Relaxed crystal structures

GeS (P-3m1), relaxed in r2SCAN+D4:
{"group": "P-3m1", "cell": {"a": 3.447, "c": 10.114}, "sites": [["Ge", "2c", 0, 0, 0.2067], ["S", "2d", "1/3", "2/3", 0.3392]]}

GeS (P4/nmm), relaxed in r2SCAN+D4:
{"group": "P4/nmm", "origin": 1, "cell": {"a": 4.588, "c": 4.106}, "sites": [["Ge", "2c", 0, 0.5, 0.2598], ["S", "2a", 0, 0, 0]]}

GeS (P1), relaxed in r2SCAN+D4:
{"group": "P1", "cell": {"a": 5.727, "b": 5.713, "c": 5.636, "alpha": 76.02, "beta": 89.88, "gamma": 76.35}, "sites": [["Ge", "1a", 0.911, 0.243, 0.269], ["Ge", "1a", 0.4884, 0.2304, 0.7678], ["Ge", "1a", 0.0939, 0.7478, 0.8877], ["Ge", "1a", 0.5198, 0.7542, 0.3839], ["S", "1a", 0.9129, 0.1827, 0.7129], ["S", "1a", 0.5082, 0.1862, 0.2089], ["S", "1a", 0.0972, 0.8056, 0.3045], ["S", "1a", 0.5008, 0.8009, 0.8027]]}
